Relaxed structures from a DFT study of these cases:
- an O vacancy with added F near the interface of amorphous HfO2 on amorphous In2O3
- an O vacancy near the interface of amorphous HfO2 on amorphous In2O3

They can include metastable forms and reference structures, such as a clean host or a free molecule. Learned potentials proposed many of the starting structures, and made any amorphous part.

A periodic cell (FHf40In52O157, net moment 1 μB), relaxed in r2SCAN:
250
Lattice="11 0 0 0 11 0 0 0 26.2338" pbc="T T T"
O 10.872 9.489 0.006
O 9.511 7.135 0.25
Hf 7.704 8.145 0.224
O 5.834 9.47 0.233
Hf 5.559 5.497 0.335
O 10.997 4.577 0.414
O 3.876 6.474 0.518
In 9.833 0.239 0.627
O 1.065 0.83 0.56
In 1.798 5.714 0.62
O 7.732 0.864 0.729
O 2.722 3.689 0.983
O 2.796 9.682 1.104
In 5.732 0.344 1.385
In 0.769 2.913 1.421
In 4.323 8.302 1.445
O 3.783 1.276 1.583
O 6.48 7.19 1.634
O 8.666 9.327 1.665
O 9.906 1.988 1.879
In 10.722 8.336 1.915
In 7.936 2.881 2.048
O 5.571 4.61 2.1
O 1.519 7.273 2.1
In 2.132 0.149 2.456
O 6.107 2.021 2.623
In 4.19 3.064 2.704
O 1.033 4.767 2.896
O 8.266 4.761 2.969
O 0.197 10.196 3.067
O 5.625 10.144 3.193
O 1.38 1.954 3.283
In 7.494 9.176 3.346
O 4.261 7.477 3.403
In 6.501 5.931 3.454
In 10.156 5.327 3.614
O 10.041 7.452 3.747
In 2.361 6.434 3.812
In 10.288 1.407 3.908
O 8.254 2.01 4.078
O 3.508 4.493 4.186
O 7.167 7.565 4.508
O 2.688 10.54 4.489
In 6.351 0.943 4.556
O 4.362 1.973 4.64
O 10.438 3.407 4.738
In 1.58 3.594 4.673
In 4.24 9.021 4.859
O 7.918 10.445 4.922
In 0.803 9.576 5.043
O 2.248 8.032 5.305
O 6.434 4.978 5.401
In 8.324 3.556 5.539
O 1.29 5.569 5.588
O 10.729 0.461 5.695
O 9.248 5.473 5.681
In 8.972 7.505 5.654
In 4.814 3.685 5.815
In 3.22 0.839 6.128
O 5.116 10.647 6.146
O 6.707 2.363 6.22
O 1.856 2.54 6.455
O 10.381 8.875 6.482
O 4.632 7.865 6.639
In 9.013 10.536 6.66
In 10.78 4.934 7.038
In 2.647 6.71 7.018
In 6.042 6.295 7.13
O 7.594 7.861 7.195
O 4.2 5.15 7.258
O 9.663 3.079 7.419
In 0.352 1.555 7.54
O 4.236 2.286 7.461
O 1.899 10.849 7.603
In 6.03 1.319 7.864
In 5.758 9.284 7.852
O 7.434 10.725 8.075
O 1.591 5.01 8.166
O 10.121 6.479 8.31
O 10.153 0.068 8.41
In 2.978 3.565 8.511
O 7.309 5.11 8.581
O 1.746 7.682 8.631
In 0.384 9.229 8.586
O 4.742 10.893 9.002
In 8.289 7.128 9.088
O 5.95 7.595 9.108
In 8.716 3.447 9.323
O 1.548 2.112 9.385
In 2.688 0.264 9.585
O 6.666 2.336 9.598
In 0.715 6.063 9.74
O 9.581 8.821 9.726
O 10.454 4.351 9.956
In 8.662 10.773 9.989
In 6.05 4.44 10.146
O 4.063 4.055 10.197
O 1.351 9.951 10.498
O 9.377 1.771 10.651
In 5.645 0.764 10.834
O 6.755 9.982 10.853
In 0.395 2.897 11.069
In 5.731 7.959 11.137
O 7.917 7.245 11.194
O 7.843 4.241 11.285
O 3.659 0.896 11.37
O 3.62 7.392 11.376
O 1.647 4.736 11.523
O 0.469 7.15 11.504
O 5.719 5.82 11.742
In 9.676 8.241 11.831
In 3.642 5.307 11.912
In 2.033 8.575 11.905
O 9.075 10.272 12.094
In 8.31 2.58 12.399
O 6.73 1.214 12.525
O 1.033 1.629 12.752
In 7.645 5.801 12.776
O 10.241 3.668 12.858
In 3.144 2.028 13.002
In 0.209 5.511 12.983
O 4.438 3.567 13.136
O 5.894 8.688 13.135
In 10.579 0.055 13.235
In 7.23 10.283 13.228
O 9.459 6.783 13.433
O 0.222 9.074 13.372
O 3.171 8.949 13.676
O 9.287 1.587 14.013
O 3.894 5.91 14.114
O 7.233 3.683 14.178
O 1.51 4.049 14.276
O 6.461 6.243 14.511
Hf 4.68 7.8 14.501
O 3.687 0.844 14.641
Hf 0.145 2.677 14.614
Hf 5.316 4.349 14.789
O 0.729 6.507 14.779
O 8.642 9.261 14.75
In 2.216 10.33 14.841
O 0.534 0.548 15.116
O 6.925 0.445 15.156
Hf 10.413 8.08 15.156
Hf 2.358 5.544 15.546
Hf 7.973 2.301 15.569
O 9.701 3.691 15.651
O 1.186 8.847 15.83
O 3.558 3.872 15.943
O 5.928 8.426 15.91
Hf 4.982 0.796 16.227
O 5.89 2.66 16.223
O 9.162 6.585 16.245
O 3.311 7.262 16.237
F 3.73 9.892 16.399
Hf 7.091 6.933 16.459
Hf 8.095 10.195 16.504
O 9.155 0.938 16.59
O 0.901 2.452 16.602
O 5.695 5.391 16.679
O 10.048 9.489 16.925
Hf 9.375 4.806 17.278
Hf 0.101 0.762 17.409
O 8.015 3.303 17.442
O 1.693 5.095 17.385
Hf 2.231 8.443 17.485
O 6.215 10.765 17.458
O 3.666 1.247 17.642
Hf 2.549 3.162 17.665
O 7.796 8.449 17.71
O 1.504 10.39 17.943
Hf 6.235 4.062 18.015
O 0.563 7.482 18.144
O 7.615 5.69 18.241
O 4.391 3.514 18.557
O 10.568 4.471 18.788
Hf 9.882 8.673 18.822
O 8.443 10.434 18.808
O 1.493 1.7 18.949
O 10.087 1.554 19.044
Hf 6.538 9.71 19.116
O 3.206 9.088 19.211
Hf 2.918 0.178 19.38
Hf 1.151 5.839 19.402
O 5.831 7.868 19.37
O 3.066 6.41 19.455
O 2.119 3.933 19.645
O 9.022 7.244 19.895
O 4.968 10.777 19.901
Hf 0.224 2.94 20.134
O 6.135 4.49 20.087
Hf 7.129 6.43 20.238
O 10.464 9.918 20.264
Hf 8.928 0.617 20.436
Hf 4.093 3.658 20.538
Hf 4.007 7.691 20.515
O 7.195 1.812 20.588
O 0.486 7.436 20.668
O 3.642 1.716 20.798
O 7.18 10.239 21.05
O 0.267 4.921 21.186
O 1.915 10.758 21.201
O 9.57 2.501 21.336
O 8.434 5.146 21.273
O 5.462 6.675 21.504
Hf 5.633 0.781 21.56
Hf 0.836 9.113 21.749
Hf 7.451 3.502 21.828
Hf 9.882 6.547 21.856
O 1.08 2.481 21.984
O 3.201 4.752 21.953
O 7.794 7.592 22.002
O 2.766 8.068 22.043
O 5.373 2.855 22.147
O 9.31 0.135 22.379
O 10 8.538 22.649
O 4.244 10.922 22.719
Hf 2.468 1.071 22.818
Hf 8.037 9.567 22.888
Hf 1.311 4.45 23.023
O 6.453 4.8 23.172
O 0.637 6.461 23.212
Hf 10.224 1.797 23.289
Hf 6.482 6.813 23.396
O 6.772 0.326 23.496
O 8.198 2.77 23.502
Hf 4.432 4.415 23.614
O 6.147 8.843 23.618
O 0.804 0.599 23.804
O 2.99 2.834 23.795
O 1.15 9.037 23.828
O 9.199 6.284 23.89
O 10.745 3.67 24.003
O 4.559 6.45 23.968
Hf 2.615 7.313 24.02
O 2.507 5.23 24.486
Hf 5.023 10.305 24.538
Hf 10.467 7.876 24.696
O 8.565 9.013 24.8
O 3.134 0.444 24.856
O 3.518 8.924 24.901
O 9.363 1.126 25.016
Hf 7.436 1.784 25.113
In 9.405 4.782 25.358
O 6.889 6.553 25.418
O 4.987 3.894 25.495
O 5.488 1.134 25.573
O 1.272 7.357 25.612
Hf 1.785 10.1 25.569
In 3.551 2.251 25.874
O 7.848 3.594 26.177

A periodic cell (FHf40In52O157, charge +1), relaxed in r2SCAN:
250
Lattice="11 0 0 0 11 0 0 0 26.2338" pbc="T T T"
O 10.874 9.49 0.015
Hf 7.708 8.141 0.224
Hf 5.587 5.473 0.342
O 9.515 7.141 0.264
O 5.827 9.461 0.259
O 10.992 4.575 0.427
O 3.896 6.444 0.524
In 9.829 0.235 0.626
O 1.065 0.828 0.57
In 1.808 5.7 0.585
O 7.727 0.873 0.74
O 2.722 3.681 0.991
O 2.788 9.675 1.112
In 5.729 0.336 1.395
In 0.769 2.907 1.424
In 4.307 8.284 1.418
O 3.782 1.27 1.593
O 6.512 7.168 1.648
O 8.666 9.335 1.671
O 9.911 1.979 1.889
In 10.725 8.322 1.905
In 7.934 2.854 2.052
O 5.581 4.594 2.115
O 1.518 7.249 2.088
In 2.13 0.143 2.458
O 6.104 2.008 2.644
In 4.189 3.056 2.708
O 1.03 4.751 2.909
O 8.258 4.7 3.062
O 0.204 10.178 3.078
O 5.633 10.148 3.224
O 1.383 1.945 3.294
In 7.494 9.157 3.342
O 4.26 7.48 3.391
In 6.499 5.924 3.461
In 10.164 5.321 3.623
O 10.031 7.442 3.743
In 2.365 6.42 3.796
In 10.299 1.396 3.912
O 8.261 1.96 4.084
O 3.507 4.49 4.189
O 7.163 7.557 4.517
O 2.69 10.534 4.5
In 6.352 0.923 4.563
O 4.353 1.971 4.65
In 1.578 3.588 4.678
O 10.436 3.395 4.752
In 4.245 9.019 4.85
O 7.912 10.404 4.942
In 0.808 9.562 5.043
O 2.252 8.019 5.294
O 6.423 4.983 5.413
In 8.312 3.561 5.489
O 1.281 5.564 5.586
O 10.737 0.448 5.7
O 9.247 5.468 5.691
In 8.968 7.499 5.655
In 4.812 3.683 5.816
In 3.217 0.838 6.132
O 6.707 2.366 6.21
O 5.117 10.654 6.155
O 1.851 2.537 6.463
O 10.385 8.863 6.479
O 4.635 7.874 6.632
In 9.019 10.528 6.659
In 10.77 4.918 7.043
In 2.637 6.701 7.006
In 6.035 6.3 7.135
O 7.597 7.857 7.201
O 4.193 5.156 7.251
O 9.658 3.063 7.419
In 0.347 1.55 7.543
O 4.235 2.29 7.462
O 1.902 10.848 7.605
In 6.028 1.32 7.853
In 5.762 9.287 7.852
O 7.435 10.73 8.065
O 1.587 5.004 8.159
O 10.12 6.47 8.312
O 10.154 0.056 8.408
In 2.971 3.562 8.511
O 7.3 5.109 8.58
O 1.74 7.673 8.615
In 0.384 9.22 8.592
O 4.741 10.898 8.994
In 8.291 7.12 9.09
O 5.939 7.596 9.1
In 8.71 3.44 9.318
O 1.544 2.107 9.381
In 2.689 0.263 9.585
O 6.662 2.333 9.586
In 0.717 6.051 9.739
O 9.58 8.817 9.722
O 10.457 4.333 9.936
In 8.661 10.767 9.99
In 6.046 4.435 10.148
O 4.059 4.064 10.186
O 1.365 9.937 10.485
O 9.366 1.765 10.637
In 5.644 0.758 10.83
O 6.756 9.979 10.823
In 0.389 2.891 11.069
In 5.729 7.953 11.133
O 7.914 7.24 11.187
O 7.843 4.235 11.272
O 3.659 0.919 11.355
O 3.614 7.39 11.368
O 1.643 4.734 11.509
O 0.463 7.145 11.493
O 5.718 5.818 11.735
In 9.672 8.236 11.833
In 3.639 5.306 11.912
In 2.025 8.566 11.914
O 9.072 10.269 12.089
In 8.309 2.579 12.397
O 6.734 1.206 12.512
O 1.029 1.62 12.742
O 10.239 3.663 12.845
In 7.642 5.793 12.776
In 3.135 2.032 13.004
In 0.207 5.506 12.98
O 4.436 3.568 13.123
O 5.894 8.694 13.121
In 7.233 10.283 13.237
In 10.565 0.04 13.258
O 9.454 6.775 13.424
O 0.226 9.066 13.358
O 3.174 8.955 13.669
O 9.287 1.587 14.007
O 3.893 5.912 14.104
O 7.234 3.683 14.163
O 1.512 4.045 14.262
O 6.457 6.244 14.504
Hf 4.682 7.802 14.497
O 3.687 0.848 14.634
Hf 0.145 2.674 14.614
O 8.661 9.277 14.738
Hf 5.314 4.349 14.785
O 0.73 6.505 14.769
In 2.223 10.332 14.845
O 6.928 0.445 15.149
O 0.538 0.548 15.111
Hf 10.415 8.077 15.161
Hf 2.36 5.545 15.542
Hf 7.973 2.303 15.568
O 9.701 3.693 15.643
O 1.187 8.847 15.823
O 3.558 3.873 15.935
O 5.941 8.433 15.894
Hf 4.983 0.798 16.226
O 5.892 2.662 16.215
O 9.161 6.587 16.238
O 3.314 7.265 16.227
F 3.738 9.892 16.392
Hf 7.091 6.934 16.459
Hf 8.098 10.196 16.504
O 9.156 0.94 16.586
O 0.901 2.453 16.597
O 5.697 5.39 16.673
O 10.047 9.483 16.924
Hf 9.376 4.806 17.275
Hf 0.101 0.766 17.414
O 8.016 3.304 17.437
O 1.694 5.096 17.38
Hf 2.231 8.443 17.483
O 6.22 10.77 17.456
O 3.666 1.248 17.637
Hf 2.549 3.164 17.664
O 7.795 8.45 17.707
O 1.506 10.391 17.935
Hf 6.235 4.064 18.015
O 0.563 7.482 18.138
O 7.616 5.691 18.238
O 4.391 3.517 18.554
O 10.568 4.471 18.786
Hf 9.884 8.673 18.826
O 8.446 10.434 18.808
O 1.492 1.703 18.946
O 10.085 1.556 19.047
Hf 6.54 9.713 19.116
O 3.207 9.091 19.205
Hf 2.918 0.18 19.378
Hf 1.151 5.84 19.4
O 5.831 7.87 19.369
O 3.064 6.412 19.45
O 2.119 3.934 19.645
O 9.019 7.247 19.899
O 4.968 10.779 19.9
Hf 0.222 2.942 20.136
O 6.135 4.491 20.087
Hf 7.128 6.431 20.238
O 10.466 9.921 20.265
Hf 8.927 0.618 20.44
Hf 4.092 3.662 20.537
Hf 4.007 7.694 20.509
O 7.196 1.814 20.596
O 0.482 7.438 20.663
O 3.645 1.718 20.797
O 7.178 10.24 21.054
O 0.265 4.921 21.187
O 1.917 10.76 21.201
O 9.57 2.501 21.343
O 8.432 5.147 21.276
O 5.459 6.677 21.501
Hf 5.63 0.785 21.558
Hf 0.835 9.115 21.746
Hf 7.451 3.504 21.834
Hf 9.882 6.547 21.856
O 1.08 2.48 21.987
O 3.199 4.751 21.958
O 7.792 7.591 22.01
O 2.765 8.074 22.038
O 5.371 2.859 22.15
O 9.31 0.135 22.384
O 10 8.537 22.651
O 4.246 10.925 22.725
Hf 2.465 1.071 22.818
Hf 8.039 9.566 22.892
Hf 1.312 4.45 23.022
O 6.45 4.802 23.18
O 0.646 6.464 23.207
Hf 10.224 1.796 23.292
Hf 6.467 6.817 23.393
O 6.774 0.333 23.507
O 8.2 2.784 23.516
Hf 4.431 4.411 23.616
O 6.15 8.847 23.632
O 0.804 0.6 23.811
O 2.99 2.832 23.8
O 1.15 9.04 23.828
O 9.214 6.281 23.902
O 10.752 3.666 24.01
O 4.547 6.45 23.958
Hf 2.612 7.315 24.009
O 2.499 5.229 24.5
Hf 5.02 10.308 24.539
Hf 10.468 7.875 24.695
O 8.571 9.015 24.806
O 3.133 0.441 24.862
O 3.518 8.919 24.911
O 9.357 1.131 25.024
Hf 7.43 1.783 25.112
In 9.407 4.764 25.352
O 6.883 6.559 25.417
O 4.99 3.884 25.498
O 5.486 1.126 25.586
O 1.275 7.363 25.612
Hf 1.782 10.097 25.567
In 3.55 2.246 25.877
O 7.836 3.607 26.197

A periodic cell (FHf40In52O157, charge +1), relaxed in HSE06:
250
Lattice="11 0 0 0 11 0 0 0 26.2338" pbc="T T T"
O 10.865 9.495 0.034
O 9.508 7.16 0.302
Hf 7.705 8.119 0.259
O 5.776 9.451 0.301
O 10.993 4.54 0.426
Hf 5.567 5.503 0.37
O 3.866 6.45 0.532
In 9.822 0.233 0.639
O 1.044 0.848 0.577
In 1.784 5.679 0.603
O 7.731 0.847 0.743
O 2.714 3.671 0.996
O 2.733 9.711 1.105
In 5.729 0.341 1.412
In 0.766 2.892 1.431
In 4.211 8.305 1.384
O 3.786 1.283 1.614
O 6.521 7.109 1.64
O 8.643 9.323 1.708
O 9.909 1.952 1.92
In 10.724 8.321 1.922
In 7.952 2.844 2.054
O 5.578 4.605 2.136
O 1.506 7.232 2.083
In 2.114 0.158 2.466
O 6.125 2.017 2.64
In 4.208 3.067 2.714
O 1.028 4.748 2.917
O 8.309 4.702 3.002
O 0.222 10.155 3.09
O 1.367 1.95 3.303
O 5.655 10.212 3.263
In 6.598 5.896 3.445
O 4.194 7.588 3.361
In 7.482 9.205 3.378
In 10.178 5.313 3.632
In 2.362 6.448 3.798
O 10.073 7.418 3.759
In 10.299 1.435 3.947
O 8.268 2.01 4.114
O 3.502 4.507 4.183
O 7.213 7.553 4.478
O 2.678 10.564 4.521
In 6.36 0.962 4.573
O 4.373 2.012 4.658
In 1.594 3.602 4.675
O 10.457 3.412 4.789
In 4.221 9.058 4.856
In 0.806 9.575 5.048
O 7.913 10.446 4.962
O 2.243 8.033 5.307
O 6.437 5 5.412
In 8.33 3.561 5.549
O 1.301 5.572 5.593
In 8.989 7.494 5.644
O 10.728 0.457 5.708
O 9.252 5.465 5.69
In 4.817 3.723 5.813
In 3.227 0.872 6.134
O 6.71 2.387 6.228
O 5.102 10.688 6.163
O 1.846 2.535 6.45
O 10.379 8.876 6.47
O 4.654 7.915 6.619
In 9.025 10.528 6.669
In 10.787 4.925 7.028
In 2.634 6.716 7.002
In 6.037 6.332 7.128
O 4.197 5.203 7.229
O 7.616 7.84 7.183
O 9.674 3.086 7.447
In 0.362 1.553 7.548
O 4.239 2.337 7.457
O 1.916 10.881 7.623
In 5.758 9.324 7.845
In 6.025 1.346 7.858
O 7.437 10.749 8.055
O 1.585 5.004 8.166
O 10.11 6.435 8.318
O 10.165 0.063 8.408
In 2.974 3.581 8.518
O 7.295 5.126 8.594
O 1.711 7.669 8.593
In 0.407 9.249 8.608
O 4.752 10.931 8.99
In 8.3 7.133 9.072
O 5.95 7.645 9.084
In 8.727 3.462 9.343
O 1.555 2.123 9.39
In 2.708 0.29 9.59
O 6.66 2.346 9.589
In 0.701 6.053 9.733
O 9.602 8.826 9.715
O 10.461 4.341 9.983
In 8.671 10.77 9.991
In 6.058 4.438 10.147
O 4.072 4.107 10.165
O 1.421 9.931 10.473
O 9.36 1.772 10.637
In 5.671 0.762 10.827
O 6.774 9.994 10.801
In 0.408 2.905 11.087
In 5.742 7.958 11.115
O 7.93 7.249 11.161
O 3.694 0.94 11.342
O 7.838 4.231 11.292
O 3.633 7.395 11.389
O 1.652 4.748 11.523
O 0.473 7.151 11.484
O 5.728 5.829 11.713
In 9.685 8.237 11.822
In 3.648 5.309 11.905
In 2.036 8.56 11.908
O 9.087 10.262 12.09
In 8.318 2.577 12.406
O 6.763 1.188 12.507
O 1.048 1.623 12.741
In 7.641 5.817 12.75
O 10.252 3.662 12.852
In 3.159 2.004 13.005
In 0.212 5.508 12.981
O 4.416 3.567 13.118
O 5.904 8.7 13.094
In 7.247 10.278 13.241
In 10.565 0.04 13.27
O 9.456 6.772 13.396
O 0.227 9.074 13.354
O 3.173 8.969 13.657
O 9.296 1.584 14.008
O 3.893 5.905 14.098
O 7.223 3.648 14.172
O 1.493 4.062 14.281
O 6.462 6.226 14.479
Hf 4.681 7.795 14.463
O 3.691 0.835 14.64
Hf 0.146 2.675 14.615
O 8.663 9.276 14.738
Hf 5.316 4.34 14.778
O 0.727 6.514 14.762
In 2.225 10.325 14.846
O 0.553 0.548 15.103
O 6.933 0.434 15.158
Hf 10.415 8.077 15.158
Hf 2.359 5.546 15.539
Hf 7.974 2.292 15.574
O 9.695 3.674 15.654
O 1.182 8.858 15.825
O 3.562 3.879 15.935
O 5.929 8.413 15.86
Hf 4.987 0.787 16.238
O 5.891 2.649 16.225
O 9.149 6.572 16.23
O 3.304 7.274 16.207
Hf 7.087 6.929 16.445
F 3.731 9.897 16.406
Hf 8.106 10.185 16.513
O 9.168 0.925 16.59
O 0.908 2.448 16.597
O 5.709 5.378 16.653
O 10.032 9.439 16.933
Hf 9.365 4.798 17.276
Hf 0.109 0.774 17.422
O 8.007 3.299 17.439
O 1.705 5.094 17.38
Hf 2.231 8.446 17.479
O 6.229 10.765 17.462
O 3.667 1.244 17.643
Hf 2.554 3.164 17.663
O 7.761 8.445 17.698
Hf 6.23 4.061 18.009
O 1.492 10.386 17.953
O 0.569 7.476 18.137
O 7.604 5.686 18.236
O 4.391 3.514 18.56
O 10.569 4.467 18.777
Hf 9.896 8.66 18.849
O 8.454 10.409 18.82
O 1.497 1.704 18.944
O 10.093 1.543 19.056
Hf 6.543 9.703 19.121
O 3.21 9.093 19.198
Hf 2.916 0.176 19.387
Hf 1.149 5.834 19.393
O 5.825 7.871 19.391
O 3.051 6.428 19.456
O 2.121 3.932 19.642
O 8.986 7.26 19.911
O 4.973 10.768 19.914
Hf 0.225 2.938 20.137
O 6.133 4.482 20.087
Hf 7.116 6.423 20.253
O 10.466 9.918 20.283
Hf 8.935 0.601 20.453
Hf 4.096 3.648 20.542
Hf 3.994 7.703 20.515
O 7.205 1.803 20.624
O 0.442 7.443 20.648
O 3.647 1.705 20.807
O 7.185 10.232 21.062
O 0.262 4.912 21.177
O 1.917 10.748 21.212
O 8.427 5.14 21.283
O 9.589 2.47 21.35
O 5.442 6.678 21.503
Hf 5.64 0.771 21.567
Hf 0.823 9.104 21.761
Hf 7.438 3.503 21.85
Hf 9.876 6.54 21.869
O 1.09 2.474 21.986
O 3.202 4.733 21.957
O 7.783 7.565 22.046
O 2.742 8.079 22.04
O 5.373 2.85 22.149
O 9.31 0.116 22.398
O 9.988 8.517 22.667
O 4.25 10.932 22.743
Hf 2.481 1.077 22.815
Hf 8.03 9.553 22.91
Hf 1.316 4.445 23.007
O 6.431 4.808 23.177
O 0.669 6.462 23.168
Hf 10.229 1.776 23.295
Hf 6.419 6.827 23.403
O 6.771 0.321 23.522
O 8.205 2.771 23.521
Hf 4.415 4.411 23.631
O 6.129 8.855 23.635
O 0.823 0.589 23.816
O 3.002 2.828 23.807
O 9.268 6.247 23.938
O 1.12 9.026 23.85
O 10.765 3.642 24.001
O 4.512 6.455 23.958
Hf 2.576 7.31 24.019
O 2.492 5.218 24.485
Hf 5.003 10.306 24.559
Hf 10.448 7.864 24.721
O 8.549 8.987 24.82
O 3.141 0.464 24.876
O 3.477 8.935 24.923
O 9.367 1.113 25.028
Hf 7.442 1.759 25.119
In 9.429 4.703 25.338
O 6.857 6.565 25.414
O 4.991 3.9 25.514
Hf 1.75 10.146 25.548
O 5.494 1.119 25.605
O 1.236 7.303 25.609
In 3.571 2.258 25.891
O 7.877 3.563 26.199
